Relaxed crystal structures

K3(CO3)F (R-3c), relaxed in PBE:
{"group": "R-3c", "cell": {"a": 7.58, "c": 16.458}, "sites": [["K", "18e", 0.424, 0, 0.25], ["C", "6a", 0, 0, 0.25], ["O", "18e", 0.8278, 0, 0.25], ["F", "6b", 0, 0, 0]]}
